Relaxed point defects in La2MgNiO6 (R-3)

Each is one defect in a periodic cell, named by the atoms that it adds and removes. Nearby atoms may have rearranged, and its site needn't be the most stable one. Unless it was free, the lattice is the bulk crystal's, which may come from another functional.

One interstitial Ni atom (La16Mg8Ni9O48, charge +4), loosely relaxed in r2SCAN:
81
Lattice="-5.4746 3.1607 8.7827 -5.4746 -3.1607 -8.7827 0 -6.3215 8.7827" pbc="T T T"
La -5.462 -3.163 -5.472
Mg -2.752 -1.607 -4.326
O -5.245 -4.61 -3.316
O -4.378 -2.054 -3.297
O -6.928 -2.612 -3.136
Ni -5.408 -3.11 -2.207
O -3.711 -3.737 -1.259
O -5.602 -1.622 -1.078
La -8.134 -1.516 -1.086
La -3.082 -0.897 -1.09
La -5.523 -6.387 -1.042
O -6.463 -4.132 -1.041
Mg -8.174 -4.717 -0.031
Mg -0.049 -0.025 0.018
O -2.358 -3.075 0.806
O -5.238 -7.795 1.085
O -8.037 -3.086 1.115
La -5.521 -3.138 1.108
O -4.172 -0.924 1.111
O -6.92 -5.738 1.161
O -4.331 -5.278 1.183
O -9.654 -0.984 1.164
O -7.03 -0.657 1.203
O -1.595 -0.474 1.157
Ni -2.721 -1.55 2.116
Ni -5.478 -6.316 2.201
Ni -8.23 -1.599 2.225
O -3.927 -2.624 3.055
O -1.306 -2.193 3.148
O -6.681 -7.326 3.25
O -4.034 -6.889 3.236
La -8.204 -4.75 3.294
O -5.747 -4.835 3.308
La -2.755 -4.773 3.306
O -9.431 -2.575 3.25
O -6.813 -2.207 3.269
O -2.968 -0.156 3.315
La -5.453 -0.038 3.254
O -8.435 -0.119 3.355
Mg -0.021 -3.152 4.384
Mg -5.447 -3.142 4.373
Mg -2.749 1.558 4.433
La -5.554 -6.243 5.357
O -9.56 -4.15 5.434
O -4.027 -4.062 5.365
La -8.278 -1.779 5.414
O -5.124 -1.424 5.362
O -7.96 -6.259 5.505
O -2.525 -6.189 5.51
La -2.689 -1.625 5.47
O -4.398 1.065 5.512
O -1.432 -3.789 5.617
O -6.919 -3.829 5.659
O -7.102 0.419 5.883
Ni -2.754 -4.629 6.544
Ni -8.256 -4.784 6.602
Ni -5.353 -0.07 6.557
O -9.571 -5.795 7.521
O -4.227 -5.412 7.516
O -3.858 -0.487 7.505
O -2.981 -3.143 7.594
O -1.496 -5.32 7.745
O -8.567 -3.32 7.687
O -6.452 -1.215 7.661
Ni -7.489 0.212 7.728
O -6.96 -5.368 7.783
La -5.467 -3.325 7.781
O -5.897 1.237 7.854
Mg -5.616 -6.291 8.856
Mg -8.254 -1.819 8.873
O -4.284 -2.242 9.915
La -8.276 -4.824 9.959
O -5.215 -4.7 9.961
La -2.722 -4.626 10.007
O -6.94 -2.733 9.971
La -5.337 -0.045 10.002
Ni -5.485 -3.208 11.02
O -6.637 -4.221 12.129
O -4.022 -3.708 12.065
O -5.738 -1.678 12.066
La -5.465 -3.061 14.188

One interstitial Ni atom (La16Mg8Ni9O48, charge +2), loosely relaxed in r2SCAN:
81
Lattice="-5.4746 3.1607 8.7827 -5.4746 -3.1607 -8.7827 0 -6.3215 8.7827" pbc="T T T"
La -5.45 -3.136 -5.469
Mg -8.186 -1.594 -4.429
O -6.927 -2.69 -3.333
O -4.324 -2.222 -3.347
O -5.211 -4.708 -3.184
Ni -5.486 -3.148 -2.241
O -5.776 -1.557 -1.27
O -6.717 -4.093 -1.153
La -8.326 -1.533 -1.167
La -5.477 -6.302 -1.121
O -4.045 -3.61 -1.124
La -2.717 -1.58 -1.114
La -5.865 -2.919 0.779
O -4.345 -5.353 1.02
O -7.116 -0.715 0.952
O -1.62 -0.746 0.998
O -6.955 -5.835 1.136
O -4.242 -1.101 1.132
O -5.259 -7.883 1.242
O -8.196 -3.172 1.204
O -9.727 -1.058 1.165
O -2.604 -3.259 1.33
Ni -5.472 -6.319 2.187
Ni -4.106 -3.951 2.193
Ni -8.252 -1.558 2.188
Ni -2.74 -1.583 2.195
O -5.609 -4.644 3.054
O -8.379 0.026 3.133
O -2.951 -0.018 3.139
O -3.967 -6.797 3.249
O -6.749 -2.066 3.201
O -1.257 -2.066 3.248
La -8.233 -4.728 3.285
La -5.476 0.022 3.295
O -6.588 -7.16 3.384
O -3.869 -2.546 3.362
O -9.345 -2.428 3.387
La -2.342 -4.981 3.597
Mg -5.489 -3.156 4.409
Mg -10.905 -3.11 4.404
Mg -8.197 1.54 4.41
O -7.061 -3.888 5.378
O -4.301 0.861 5.41
La -5.497 -6.328 5.495
O -4.169 -4.289 5.507
O -9.663 -4.23 5.536
O -1.494 -3.806 5.535
La -8.199 -1.606 5.481
La -2.735 -1.593 5.507
O -6.941 0.468 5.531
O -8.062 -6.336 5.621
O -5.285 -1.598 5.619
O -2.438 -6.343 5.651
Ni -2.725 -4.752 6.622
Ni -8.211 -4.729 6.58
Ni -5.476 -0.011 6.582
O -8.403 -3.142 7.545
O -5.622 1.597 7.541
O -6.745 -5.206 7.631
O -3 -3.192 7.566
O -4.024 -0.508 7.627
O -3.887 -5.679 7.728
O -1.285 -5.213 7.714
La -5.492 -3.128 7.691
O -9.385 -5.602 7.753
O -6.626 -0.848 7.787
Mg -5.489 -6.279 8.753
Mg -0.025 -6.307 8.81
Mg -8.198 -1.583 8.755
Mg -2.781 -1.629 8.76
O -4.343 -2.309 9.777
La -8.207 -4.756 9.868
La -2.762 -4.763 9.857
La -5.455 -0.019 9.878
O -5.307 -4.765 10.03
O -6.939 -2.672 9.964
Ni -5.435 -3.181 10.976
O -3.957 -3.683 11.996
O -5.489 -1.567 11.96
O -6.569 -4.024 12.212
La -5.359 -3.21 14.323

One interstitial Ni atom (La16Mg8Ni9O48, charge +3, atomic moments summing to 0.9 μB), loosely relaxed in r2SCAN:
81
Lattice="-5.4746 3.1607 8.7827 -5.4746 -3.1607 -8.7827 0 -6.3215 8.7827" pbc="T T T"
La -5.441 -3.155 -5.469
Mg -8.183 -1.594 -4.432
O -6.918 -2.686 -3.34
O -4.318 -2.234 -3.337
O -5.221 -4.71 -3.181
Ni -5.489 -3.149 -2.239
O -5.778 -1.549 -1.278
O -6.731 -4.087 -1.163
La -8.336 -1.523 -1.167
La -5.478 -6.309 -1.126
O -4.045 -3.619 -1.119
La -2.722 -1.56 -1.127
La -5.887 -2.887 0.751
O -4.315 -5.368 1.028
O -7.108 -0.714 0.953
O -1.623 -0.75 1.008
O -6.933 -5.804 1.147
O -4.234 -1.077 1.123
O -5.268 -7.877 1.248
O -8.215 -3.168 1.194
O -9.724 -1.046 1.165
O -2.703 -3.257 1.323
Ni -5.455 -6.329 2.188
Ni -4.106 -3.951 2.191
Ni -8.25 -1.563 2.184
Ni -2.756 -1.571 2.194
O -5.509 -4.644 3.059
O -8.368 0.015 3.138
O -2.942 -0.023 3.132
O -6.75 -2.091 3.187
O -1.279 -2.097 3.236
O -3.976 -6.822 3.258
La -8.254 -4.72 3.286
La -5.479 0.022 3.301
O -6.588 -7.151 3.374
O -3.897 -2.533 3.353
O -9.357 -2.422 3.378
La -2.327 -5.011 3.631
Mg -10.905 -3.111 4.403
Mg -5.496 -3.136 4.428
Mg -8.2 1.526 4.412
O -7.057 -3.898 5.371
O -4.293 0.863 5.419
La -5.488 -6.337 5.509
O -4.166 -4.281 5.5
O -9.654 -4.23 5.524
O -1.48 -3.814 5.544
La -8.206 -1.611 5.467
La -2.737 -1.594 5.506
O -6.936 0.468 5.532
O -8.063 -6.335 5.613
O -5.285 -1.593 5.627
O -2.434 -6.351 5.658
Ni -2.723 -4.752 6.62
Ni -8.211 -4.73 6.576
Ni -5.475 -0.009 6.587
O -8.402 -3.147 7.538
O -6.751 -5.208 7.632
O -2.992 -3.19 7.562
O -4.032 -0.51 7.639
O -5.623 1.595 7.551
O -3.894 -5.667 7.718
O -9.393 -5.601 7.746
O -1.294 -5.215 7.723
La -5.482 -3.132 7.693
O -6.63 -0.842 7.794
Mg -8.191 -1.604 8.737
Mg -5.486 -6.265 8.752
Mg -0.028 -6.307 8.813
Mg -2.78 -1.629 8.761
La -2.769 -4.746 9.847
O -4.331 -2.317 9.785
La -8.206 -4.765 9.865
La -5.43 -0.015 9.879
O -5.317 -4.755 10.027
O -6.936 -2.648 9.977
Ni -5.436 -3.177 10.98
O -3.962 -3.692 11.999
O -5.471 -1.573 11.971
O -6.576 -4.025 12.213
La -5.352 -3.212 14.337

O in place of one La atom (La15Mg8Ni8O49, charge +1, atomic moments summing to 1.8 μB), loosely relaxed in r2SCAN:
80
Lattice="-5.4746 3.1607 8.7827 -5.4746 -3.1607 -8.7827 0 -6.3215 8.7827" pbc="T T T"
O -6.087 -2.819 -5.961
Mg -5.481 -6.244 -4.427
Mg -2.791 -1.599 -4.406
O -5.234 -4.715 -3.164
O -6.962 -2.558 -3.11
O -4.226 -2.157 -3.138
Ni -5.472 -3.171 -2.197
La -2.768 -1.57 -1.17
La -8.21 -1.538 -1.164
La -5.448 -6.337 -1.096
O -6.667 -4.168 -1.129
O -4.04 -3.738 -1.105
O -5.691 -1.689 -1.064
Mg -2.712 -4.706 0.026
Mg -5.466 -0.007 -0.004
O -4.996 -7.636 0.855
O -9.424 -0.997 0.921
La -5.505 -3.099 1.005
O -2.342 -2.91 1.029
O -3.87 -0.79 0.997
O -6.903 -5.825 1.138
O -7.933 -3.105 1.144
O -4.285 -5.175 1.248
O -6.828 -0.697 1.295
O -1.263 -0.319 1.714
Ni -5.396 -6.366 2.12
Ni -8.217 -1.609 2.187
Ni -2.754 -1.557 2.294
O -6.587 -7.784 2.96
O -4.154 -2.572 2.957
O -9.507 -2.577 3.094
O -3.978 -6.855 3.193
O -8.381 -0.122 3.241
La -8.255 -4.7 3.292
La -2.707 -4.719 3.28
O -5.835 -5.03 3.394
O -1.633 -2.423 3.45
O -6.939 -2.23 3.413
La -5.5 -0.05 3.395
O -3.178 -0.227 3.484
Mg -5.469 -3.209 4.379
Mg -2.715 1.485 4.382
O -7.887 -6.244 5.401
O -9.5 -4.083 5.4
O -3.986 -4.122 5.361
La -5.438 -6.361 5.461
O -2.464 -6.257 5.502
La -8.247 -1.613 5.511
La -2.659 -1.584 5.538
O -5.156 -1.495 5.51
O -6.914 0.524 5.503
O -4.301 1.06 5.603
O -1.347 -3.868 5.722
O -6.881 -3.779 5.674
Ni -2.737 -4.757 6.586
Ni -8.2 -4.749 6.554
Ni -5.482 0.004 6.607
O -9.543 -5.714 7.425
O -4.11 -5.652 7.47
O -6.677 -1.025 7.598
O -6.921 -5.417 7.728
O -8.451 -3.258 7.677
La -5.528 -3.169 7.675
O -3.042 -3.24 7.655
O -4.06 -0.512 7.695
O -5.811 1.507 7.754
O -1.497 -5.426 7.853
Mg -10.885 -6.267 8.849
Mg -2.737 -1.586 8.785
La -2.89 -4.679 9.778
O -5.295 -4.631 9.836
La -5.395 0.043 9.847
La -8.134 -4.791 9.89
O -6.919 -2.594 9.947
O -4.282 -2.178 9.927
Ni -5.473 -3.167 10.978
O -6.643 -4.177 12.042
O -3.985 -3.755 11.997
O -5.694 -1.683 12.094
La -5.471 -3.122 14.223

O in place of one La atom (La15Mg8Ni8O49, charge -1), loosely relaxed in r2SCAN:
80
Lattice="-5.4746 3.1607 8.7827 -5.4746 -3.1607 -8.7827 0 -6.3215 8.7827" pbc="T T T"
O -6.075 -2.832 -5.945
Mg -5.487 -6.212 -4.429
Mg -2.808 -1.633 -4.425
O -5.216 -4.731 -3.149
O -6.955 -2.566 -3.128
O -4.217 -2.164 -3.126
Ni -5.472 -3.17 -2.171
La -2.763 -1.574 -1.159
La -8.201 -1.517 -1.167
La -5.44 -6.338 -1.103
O -6.664 -4.17 -1.117
O -4.047 -3.716 -1.073
O -5.713 -1.675 -1.069
Mg -2.714 -4.707 0.021
Mg -5.465 -0.006 -0.006
O -4.978 -7.647 0.872
O -9.396 -0.971 0.925
La -5.539 -3.096 1.002
O -2.311 -2.928 1.049
O -3.849 -0.79 0.967
O -6.921 -5.847 1.137
O -7.954 -3.146 1.134
O -4.298 -5.177 1.243
O -6.781 -0.757 1.271
O -1.258 -0.334 1.721
Ni -5.401 -6.372 2.127
Ni -8.176 -1.606 2.188
Ni -2.762 -1.562 2.288
O -4.171 -2.57 2.938
O -6.588 -7.783 2.961
O -9.505 -2.541 3.1
O -3.972 -6.825 3.211
O -8.254 -0.097 3.245
La -8.252 -4.677 3.288
La -2.69 -4.704 3.265
O -5.85 -5.028 3.386
O -6.927 -2.294 3.394
La -5.572 -0.073 3.396
O -1.661 -2.399 3.49
O -3.214 -0.216 3.463
Mg -5.466 -3.214 4.381
Mg -2.726 1.477 4.377
O -3.98 -4.142 5.33
La -5.43 -6.385 5.443
O -7.87 -6.254 5.417
O -9.489 -4.098 5.368
La -8.304 -1.569 5.428
O -2.458 -6.275 5.514
La -2.64 -1.573 5.527
O -5.145 -1.493 5.515
O -6.905 0.533 5.53
O -4.306 1.074 5.605
O -1.343 -3.889 5.723
O -6.87 -3.785 5.68
Ni -2.746 -4.764 6.583
Ni -8.201 -4.741 6.553
Ni -5.478 0.012 6.619
O -9.56 -5.705 7.407
O -4.135 -5.651 7.449
O -8.476 -3.231 7.645
O -3.068 -3.245 7.644
O -6.661 -1.021 7.618
La -5.561 -3.178 7.687
O -4.045 -0.49 7.702
O -6.947 -5.395 7.768
O -5.805 1.515 7.768
O -1.52 -5.427 7.872
Mg -10.878 -6.255 8.849
Mg -2.737 -1.601 8.773
La -2.893 -4.696 9.784
O -5.284 -4.646 9.861
O -6.937 -2.626 9.941
O -4.299 -2.177 9.904
La -5.366 0.065 9.852
La -8.153 -4.859 9.972
Ni -5.473 -3.157 10.974
O -3.976 -3.72 12.001
O -6.633 -4.143 12.059
O -5.692 -1.655 12.064
La -5.479 -3.103 14.206

O in place of one La atom (La15Mg8Ni8O49, charge -3), loosely relaxed in r2SCAN:
80
Lattice="-5.4746 3.1607 8.7827 -5.4746 -3.1607 -8.7827 0 -6.3215 8.7827" pbc="T T T"
Mg -5.464 -3.159 -8.671
O -6.158 -1.823 -4.89
Mg -5.461 -6.255 -4.431
Mg -8.125 -1.714 -4.357
Mg -2.832 -1.618 -4.441
O -5.274 -4.752 -3.165
O -4.227 -2.157 -3.109
O -7.132 -2.727 -2.889
Ni -5.485 -3.212 -2.13
O -3.961 -3.752 -1.191
La -5.438 -6.348 -1.119
La -8.221 -1.607 -1.057
La -2.71 -1.631 -1.11
O -6.543 -4.234 -0.993
O -5.704 -1.718 -1.032
Mg -5.476 -0.012 -0.018
O -5.136 -7.694 0.92
O -2.492 -3.06 1.025
O -1.642 -0.619 1.047
O -6.943 -5.789 1.122
O -4.266 -5.22 1.102
La -5.467 -3.16 1.092
O -7.951 -3.105 1.091
O -9.573 -1.065 1.074
O -7.019 -0.593 1.111
O -4.217 -1.007 1.178
Ni -5.42 -6.274 2.093
Ni -8.18 -1.598 2.184
Ni -2.753 -1.608 2.18
O -6.72 -7.217 2.966
O -3.935 -6.773 3.133
O -3.937 -2.639 3.214
O -1.38 -2.335 3.19
O -6.718 -2.176 3.193
La -8.205 -4.778 3.284
O -5.742 -4.843 3.278
La -2.682 -4.723 3.266
O -9.327 -2.631 3.251
O -3.083 -0.162 3.321
O -8.259 -0.118 3.292
La -5.507 -0.018 3.316
Mg -5.478 -3.187 4.39
O -2.485 -6.251 5.449
O -7.891 -6.232 5.388
La -2.674 -1.596 5.402
La -8.331 -1.5 5.386
La -5.418 -6.419 5.466
O -9.658 -4.207 5.525
O -4.198 -4.222 5.541
O -1.553 -3.784 5.523
O -7.067 -3.669 5.526
O -5.176 -1.488 5.452
O -4.325 1.032 5.516
O -6.921 0.559 5.566
Ni -8.191 -4.759 6.553
Ni -2.74 -4.778 6.572
Ni -5.452 -0.016 6.582
O -9.384 -5.8 7.573
O -3.897 -5.802 7.629
O -6.725 -5.32 7.567
O -1.277 -5.342 7.604
O -6.611 -1.039 7.638
O -3.996 -0.58 7.604
O -8.449 -3.322 7.719
O -3.01 -3.299 7.688
La -5.481 -3.167 7.669
O -5.698 1.462 7.714
Mg -8.178 -1.603 8.755
Mg -2.742 -1.609 8.765
La -2.749 -4.826 9.84
O -5.216 -4.641 9.828
La -8.259 -4.786 9.933
O -4.326 -2.123 9.908
La -5.473 0.093 9.934
O -6.937 -2.629 9.965
Ni -5.452 -3.175 10.969
O -6.612 -4.183 12.047
O -3.972 -3.759 11.976
O -5.673 -1.706 12.103
La -5.484 -3.177 14.254

O in place of one La atom (La15Mg8Ni8O49, charge -2, atomic moments summing to 0.8 μB), loosely relaxed in r2SCAN:
80
Lattice="-5.4746 3.1607 8.7827 -5.4746 -3.1607 -8.7827 0 -6.3215 8.7827" pbc="T T T"
Mg -5.464 -3.145 -8.681
O -5.8 -2.484 -5.511
Mg -5.477 -6.234 -4.423
Mg -2.807 -1.609 -4.439
O -5.296 -4.716 -3.178
O -4.26 -2.127 -3.149
O -7.022 -2.542 -3.045
Ni -5.485 -3.168 -2.169
O -3.995 -3.75 -1.194
La -5.459 -6.326 -1.134
O -6.627 -4.183 -1.059
La -8.227 -1.616 -1.067
La -2.702 -1.62 -1.101
O -5.692 -1.69 -1.042
O -5.157 -7.658 0.888
O -2.534 -3.05 1.015
O -1.65 -0.624 1.044
O -4.378 -5.194 1.128
O -7.991 -3.095 1.067
La -5.494 -3.092 1.073
O -9.553 -1.024 1.068
O -7.004 -0.618 1.104
O -4.225 -0.976 1.19
O -7.025 -5.847 1.304
Ni -5.409 -6.331 2.156
Ni -8.182 -1.597 2.178
Ni -2.772 -1.608 2.182
O -3.874 -6.812 3.08
O -6.411 -7.632 3.207
O -9.353 -2.595 3.246
O -3.963 -2.644 3.212
O -1.4 -2.349 3.178
O -6.727 -2.249 3.162
La -8.226 -4.706 3.302
La -2.684 -4.705 3.294
O -8.193 -0.13 3.306
La -5.519 -0.052 3.317
O -3.065 -0.149 3.333
O -5.755 -4.999 3.44
Mg -5.484 -3.199 4.405
Mg -2.731 1.513 4.403
O -7.909 -6.196 5.361
O -2.522 -6.213 5.431
La -8.337 -1.499 5.393
O -5.208 -1.456 5.427
La -2.653 -1.531 5.398
O -1.581 -3.743 5.532
O -7.091 -3.636 5.539
O -4.33 1.048 5.519
La -5.433 -6.351 5.556
O -9.684 -4.166 5.565
O -4.23 -4.182 5.622
O -6.948 0.598 5.606
Ni -2.739 -4.759 6.59
Ni -8.202 -4.737 6.56
Ni -5.462 -0.004 6.582
O -6.714 -5.311 7.545
O -3.978 -0.604 7.544
O -9.367 -5.804 7.581
O -3.886 -5.798 7.648
O -1.259 -5.354 7.574
O -6.627 -1.016 7.648
La -5.476 -3.123 7.679
O -5.681 1.458 7.741
O -8.458 -3.321 7.752
O -2.972 -3.319 7.756
Mg -5.48 -6.309 8.774
Mg -8.206 -1.606 8.777
Mg -2.747 -1.621 8.799
La -2.791 -4.83 9.832
O -5.244 -4.611 9.817
La -8.251 -4.816 9.915
O -4.383 -2.084 9.881
La -5.488 0.132 9.945
O -6.977 -2.615 10.024
Ni -5.452 -3.157 10.974
O -3.902 -3.74 11.917
O -6.561 -4.178 12.094
O -5.65 -1.702 12.136
La -5.501 -3.15 14.281

O in place of one Mg atom (La16Mg7Ni8O49, charge -2), loosely relaxed in r2SCAN:
80
Lattice="-5.4746 3.1607 8.7827 -5.4746 -3.1607 -8.7827 0 -6.3215 8.7827" pbc="T T T"
La -5.405 -3.136 -5.603
Mg -5.469 -6.298 -4.397
O -5.147 -4.663 -3.281
O -6.917 -2.663 -3.275
O -4.321 -2.152 -3.308
Ni -5.454 -3.161 -2.21
La -5.451 -6.468 -1.057
O -6.565 -4.226 -1.138
O -3.96 -3.596 -1.145
O -5.812 -1.66 -1.137
La -8.315 -1.479 -1.06
La -2.536 -1.507 -1.07
Mg -8.176 -4.7 -0.048
Mg -2.719 -4.694 0.001
Mg -5.459 -0.029 -0.006
O -0.893 -0.896 0.576
O -5.221 -7.77 1.128
O -6.904 -5.745 1.118
O -4.273 -5.321 1.145
La -5.468 -3.189 1.063
O -7.926 -3.101 1.128
O -2.429 -3.039 1.116
O -7.023 -0.573 1.11
O -4.287 -1.111 1.242
O -9.521 -1.045 1.158
O -1.836 -0.339 1.466
Ni -5.474 -6.311 2.198
Ni -8.148 -1.58 2.195
Ni -2.823 -1.626 2.292
O -6.66 -7.333 3.242
O -1.257 -2.069 3.249
O -4.032 -6.868 3.252
O -5.801 -4.832 3.298
La -2.687 -4.794 3.291
La -8.199 -4.704 3.312
O -3.869 -2.761 3.278
O -9.35 -2.553 3.267
O -6.69 -2.102 3.27
O -8.412 -0.056 3.257
La -5.516 0.012 3.283
O -3.153 -0.204 3.434
Mg -5.456 -3.193 4.382
Mg -2.733 1.548 4.364
Mg -8.2 1.58 4.397
O -4.312 0.977 5.426
La -5.491 -6.358 5.484
O -7.973 -6.26 5.522
O -2.448 -6.27 5.521
O -4.247 -4.295 5.528
O -9.659 -4.209 5.507
O -1.57 -3.776 5.492
O -7.047 -3.716 5.487
La -8.223 -1.572 5.476
O -5.165 -1.598 5.54
La -2.709 -1.583 5.483
O -6.913 0.496 5.517
Ni -5.415 -0.016 6.533
Ni -2.757 -4.757 6.572
Ni -8.201 -4.712 6.568
O -5.554 1.513 7.466
O -9.376 -5.61 7.646
O -6.759 -5.252 7.636
O -1.361 -5.273 7.623
O -8.446 -3.181 7.628
O -3.025 -3.232 7.64
La -5.498 -3.14 7.64
O -3.954 -0.497 7.598
O -3.899 -5.765 7.675
O -6.585 -0.944 7.69
La -8.289 -4.793 9.826
La -2.795 -4.554 9.8
O -4.275 -2.211 9.841
O -5.221 -4.679 9.908
O -6.934 -2.667 9.9
La -5.403 0.045 9.852
Ni -5.465 -3.148 10.955
O -3.988 -3.657 11.999
O -5.698 -1.594 11.973
O -6.629 -4.089 12.077
La -5.444 -3.166 14.366

O in place of one Mg atom (La16Mg7Ni8O49, charge -4), loosely relaxed in r2SCAN:
80
Lattice="-5.4746 3.1607 8.7827 -5.4746 -3.1607 -8.7827 0 -6.3215 8.7827" pbc="T T T"
La -5.477 -3.161 -5.624
O -5.16 -4.67 -3.265
O -6.939 -2.681 -3.264
O -4.323 -2.135 -3.256
Ni -5.478 -3.163 -2.19
La -5.469 -6.424 -1.054
O -6.603 -4.228 -1.128
O -3.999 -3.605 -1.119
O -5.842 -1.659 -1.121
La -8.304 -1.519 -1.051
La -2.647 -1.533 -1.051
Mg -5.474 -0.002 -0.003
O -0.001 0 0.002
O -6.957 -5.831 1.11
O -4.314 -5.293 1.14
La -5.474 -3.167 1.123
O -7.892 -3.096 1.134
O -2.429 -3.12 1.118
O -4.212 -1.1 1.136
O -7.04 -0.536 1.121
O -5.235 -7.763 1.156
O -9.573 -1.066 1.166
O -1.607 -0.67 1.159
Ni -5.496 -6.29 2.213
Ni -8.169 -1.581 2.215
Ni -2.758 -1.622 2.213
O -6.654 -7.354 3.259
O -4.033 -6.818 3.276
La -2.736 -4.751 3.306
La -8.224 -4.733 3.31
O -5.881 -4.747 3.286
O -3.902 -2.72 3.29
O -9.362 -2.588 3.272
O -1.258 -2.092 3.261
O -6.643 -2.016 3.288
O -8.516 -0.052 3.269
O -3.03 -0.086 3.273
La -5.456 0.007 3.308
Mg -5.476 -3.162 4.39
Mg -8.211 1.579 4.388
Mg -2.738 1.579 4.388
La -5.493 -6.331 5.47
O -2.435 -6.273 5.509
O -7.917 -6.236 5.5
O -4.308 -4.308 5.494
O -9.691 -4.232 5.518
O -1.591 -3.736 5.503
O -7.048 -3.603 5.493
La -8.215 -1.574 5.47
O -5.069 -1.576 5.493
La -2.726 -1.592 5.465
O -6.917 0.492 5.5
O -4.294 1.028 5.521
Ni -8.19 -4.705 6.565
Ni -2.78 -4.743 6.562
Ni -5.455 -0.036 6.564
O -9.339 -5.658 7.618
O -1.373 -5.254 7.611
O -6.737 -5.225 7.642
O -3.055 -3.226 7.643
O -6.639 -1.032 7.636
O -5.717 1.436 7.62
O -3.906 -5.787 7.66
O -8.523 -3.21 7.663
La -5.477 -3.157 7.658
O -3.995 -0.493 7.668
Mg -8.213 -1.583 8.78
Mg -2.739 -1.581 8.781
La -8.304 -4.796 9.828
La -2.639 -4.807 9.828
La -5.482 0.105 9.83
O -5.103 -4.664 9.896
O -6.953 -2.723 9.895
O -4.35 -2.093 9.906
Ni -5.473 -3.163 10.966
O -6.626 -4.193 12.032
O -4.011 -3.643 12.041
O -5.792 -1.658 12.044
Mg -5.475 -0.003 13.17
La -5.47 -3.165 14.406

O in place of one Mg atom (La16Mg7Ni8O49, charge -1, atomic moments summing to 0.9 μB), loosely relaxed in r2SCAN:
80
Lattice="-5.4746 3.1607 8.7827 -5.4746 -3.1607 -8.7827 0 -6.3215 8.7827" pbc="T T T"
La -5.407 -3.11 -5.494
Mg -5.472 -6.297 -4.41
O -5.152 -4.627 -3.331
O -6.905 -2.643 -3.29
O -4.293 -2.121 -3.249
Ni -5.463 -3.161 -2.209
O -6.596 -4.227 -1.176
La -5.461 -6.471 -1.052
O -3.989 -3.644 -1.146
O -5.8 -1.675 -1.111
La -2.695 -1.559 -1.148
La -8.287 -1.487 -1.084
Mg -8.18 -4.701 -0.051
Mg -5.466 -0.024 0.007
O -0.657 -0.801 0.748
O -5.233 -7.757 1.13
O -6.897 -5.721 1.125
La -5.489 -3.196 1.059
O -7.918 -3.098 1.129
O -2.387 -3.028 1.065
O -9.461 -1.029 1.101
O -4.266 -5.303 1.169
O -4.256 -1.132 1.193
O -6.987 -0.572 1.172
O -1.874 -0.422 1.206
Ni -5.473 -6.305 2.203
Ni -8.151 -1.583 2.205
Ni -2.801 -1.635 2.242
O -6.67 -7.332 3.228
O -9.375 -2.569 3.228
O -1.25 -2.043 3.213
O -4.045 -6.883 3.262
O -5.779 -4.823 3.314
La -2.689 -4.814 3.297
La -8.189 -4.714 3.337
O -3.845 -2.72 3.263
O -6.721 -2.105 3.297
O -8.46 -0.069 3.277
La -5.498 0.014 3.296
O -3.098 -0.16 3.355
Mg -5.448 -3.172 4.386
Mg -8.19 1.578 4.385
Mg -2.748 1.565 4.374
La -5.497 -6.308 5.481
O -2.466 -6.264 5.513
O -7.953 -6.245 5.509
O -4.218 -4.251 5.518
O -9.642 -4.187 5.5
O -1.553 -3.766 5.504
O -7.012 -3.72 5.529
La -8.206 -1.61 5.482
La -2.704 -1.584 5.473
O -5.127 -1.541 5.506
O -6.927 0.479 5.512
O -4.308 1.022 5.512
Ni -8.206 -4.72 6.575
Ni -2.752 -4.75 6.575
Ni -5.455 -0.018 6.558
O -5.716 1.494 7.535
O -3.929 -5.754 7.647
O -9.393 -5.645 7.614
O -1.369 -5.283 7.633
O -3.017 -3.23 7.645
O -6.608 -1.015 7.648
O -3.996 -0.485 7.642
O -6.781 -5.279 7.657
O -8.475 -3.212 7.652
La -5.5 -3.176 7.653
Mg -8.194 -1.562 8.784
La -8.301 -4.807 9.811
La -2.786 -4.53 9.815
O -5.2 -4.684 9.915
O -6.926 -2.672 9.905
O -4.267 -2.22 9.857
La -5.385 -0.018 9.858
Ni -5.466 -3.16 10.966
O -3.994 -3.66 12.012
O -5.71 -1.603 11.981
O -6.622 -4.11 12.079
La -5.466 -3.139 14.38
